Relaxed structures: Cmcm Sr3Sn2O7(100) on I4/mmm Ba2ZrO4(001)

1 cell of Sr3Sn2O7(100) on 2 of Ba2ZrO4(001), with [010] along [1-10]; the film is strained by +3.6% and +2.1% in the plane and −1.7% along its normal. The learned potential PET-MAD placed the film on the substrate, for up to three pairs of terminations. DFT then relaxed up to 6 Å on each side of the interface, with the rest of the substrate held and the rest of the film rigid, and the same atoms of each slab alone.

The interface (12 Ba, 52 O, 8 Sn, 12 Sr and 6 Zr atoms), relaxed in r2SCAN+rVV10:
90
Lattice="4.1816 4.1816 0 -4.1816 4.1816 0 0 0 51.2" pbc="T T F"
O -0.012 4.186 6.645
O 4.17 4.186 6.645
Ba -2.087 2.093 6.763
Ba -2.087 6.275 6.763
Zr -0.003 0.002 8.709
O -0.007 2.093 8.715
O -2.095 4.179 8.713
Zr -0.003 4.184 8.709
O 2.086 4.179 8.713
O -0.007 6.275 8.715
Ba 2.088 2.091 10.718
Ba 2.088 6.273 10.718
O -0.005 0.008 10.859
O -0.005 4.19 10.859
O -2.091 2.091 13.322
O 2.091 2.091 13.322
Ba 0 0 13.459
Ba 0 4.182 13.459
Zr -2.091 2.091 15.441
O 0 2.091 15.441
Zr 2.091 2.091 15.441
O -2.091 4.182 15.441
O 2.091 4.182 15.441
O 0 6.272 15.441
Ba 0 0 17.423
Ba 0 4.182 17.423
O -2.091 2.091 17.56
O 2.091 2.091 17.56
O 0.048 4.213 20.04
O -0.036 8.326 20.04
Ba 2.1 2.102 20.17
Ba 2.081 6.26 20.17
O -0.003 2.089 22.102
O -2.088 4.185 22.095
Zr -4.176 4.184 22.156
Zr -0.001 4.178 22.157
O 2.093 4.181 22.194
O 0.001 6.271 22.188
Ba -2.082 2.101 24.101
Ba -2.097 6.263 24.1
O -0.061 4.111 24.282
O -4.1 4.238 24.282
O 1.979 5.897 26.585
O -1.735 6.414 26.584
Sr 4.084 4.156 26.772
Sr 0.04 4.273 26.774
O 0.064 2.201 28.314
O -2.194 4.122 28.287
Sn -2.026 2.046 28.563
Sn -2.04 6.212 28.563
O 0.063 6.066 28.846
O 2.3 4.124 28.865
O -1.767 2.379 30.545
Sr 0.132 4.082 30.54
O -2.345 5.923 30.545
Sr 0.109 8.232 30.542
O 2.169 4.109 32.229
O 0.077 6.2 32.241
Sn -2.009 2.026 32.529
Sn -2.019 6.191 32.529
O 0.077 2.016 32.759
O -2.011 4.109 32.777
Sr 0.145 4.164 34.276
Sr 0.011 8.229 34.276
O 1.936 5.952 34.523
O -1.786 6.449 34.523
O -0.162 3.867 36.634
O -3.874 4.359 36.633
Sr -1.942 2.073 36.882
Sr -2.078 6.137 36.882
O 2.168 4.105 38.396
O 0.083 6.201 38.383
Sn 0.083 4.118 38.628
Sn 0.071 8.283 38.628
O 0.076 2.019 38.928
O -2.014 4.112 38.919
Sr -2.017 2.046 40.603
O 0.283 4.5 40.615
Sr -2.004 6.162 40.604
O -0.143 7.91 40.615
O 0.096 2.021 42.219
O -2.018 4.089 42.389
Sn 0.08 4.131 42.604
Sn 0.067 8.273 42.604
O 2.164 4.133 42.72
O 0.05 6.201 42.946
Sr -1.819 2.022 44.297
Sr 1.959 2.026 44.298
O 0.167 0.335 44.562
O -0.024 3.705 44.562

The strained slab of Cmcm Sr3Sn2O7(100) alone (28 O, 8 Sn and 12 Sr atoms), relaxed in r2SCAN+rVV10:
48
Lattice="4.1816 4.1816 0 -4.1816 4.1816 0 0 0 32" pbc="T T F"
O 1.992 5.845 7.014
O -1.665 6.381 7.011
Sr 3.979 4.196 7.238
Sr -0.007 4.387 7.236
O 0.061 2.341 8.739
O -2.335 4.127 8.729
Sn -2.034 2.059 8.977
Sn -2.052 6.221 8.976
O 2.427 4.127 9.292
O 0.062 5.943 9.286
O -1.783 2.398 10.965
Sr 0.165 4.039 10.982
O -2.375 5.956 10.964
Sr 0.147 8.205 10.983
O 2.173 4.11 12.655
O 0.08 6.201 12.668
Sn -2.005 2.027 12.956
Sn -2.016 6.192 12.956
O 0.081 2.016 13.186
O -2.008 4.11 13.204
Sr 0.148 4.165 14.703
Sr 0.015 8.23 14.702
O 1.94 5.953 14.95
O -1.782 6.449 14.95
O -0.159 3.868 17.061
O -3.871 4.359 17.06
Sr -1.939 2.074 17.308
Sr -2.075 6.137 17.309
O 2.171 4.106 18.822
O 0.087 6.202 18.809
Sn 0.086 4.119 19.054
Sn 0.075 8.283 19.054
O -2.01 4.112 19.345
O 0.079 2.02 19.354
Sr -2.014 2.047 21.03
O 0.287 4.501 21.042
Sr -2.001 6.163 21.03
O -0.139 7.911 21.041
O 0.099 2.022 22.645
O -2.014 4.09 22.815
Sn 0.083 4.132 23.031
Sn 0.071 8.273 23.031
O 2.168 4.133 23.146
O 0.054 6.202 23.373
Sr -1.815 2.023 24.724
Sr 1.963 2.026 24.724
O 0.171 0.336 24.989
O -0.02 3.705 24.989
